Relaxed crystal structures

Cs2BiCl6 (I4/mmm), relaxed in r2SCAN+rVV10:
{"group": "I4/mmm", "cell": {"a": 7.372, "c": 10.338}, "sites": [["Cs", "4d", 0, 0.5, 0.25], ["Bi", "2a", 0, 0, 0], ["Cl", "4e", 0, 0, 0.2519], ["Cl", "8h", 0.2499, 0.2499, 0]]}

Cs2NaBiCl6 (Fm-3m), relaxed in r2SCAN:
{"group": "Fm-3m", "cell": {"a": 10.876}, "sites": [["Cs", "8c", 0.25, 0.25, 0.25], ["Na", "4b", 0.5, 0.5, 0.5], ["Bi", "4a", 0, 0, 0], ["Cl", "24e", 0.2484, 0, 0]]}

Cs3BiCl6 (P42/m), relaxed in r2SCAN+rVV10:
{"group": "P4_2/m", "cell": {"a": 9.367, "c": 7.695}, "sites": [["Cs", "2a", 0, 0, 0], ["Cs", "4j", 0.4105, 0.2351, 0], ["Bi", "2c", 0, 0.5, 0], ["Cl", "4j", 0.2778, 0.5778, 0], ["Cl", "8k", 0.0665, 0.3039, 0.2485]]}

Cs2KBiCl6 (P42/m), relaxed in r2SCAN+rVV10:
{"group": "P4_2/m", "cell": {"a": 9.185, "c": 7.515}, "sites": [["K", "2a", 0, 0, 0], ["Cs", "4j", 0.4109, 0.2306, 0], ["Bi", "2c", 0, 0.5, 0], ["Cl", "4j", 0.2828, 0.5736, 0], ["Cl", "8k", 0.0627, 0.289, 0.2452]]}
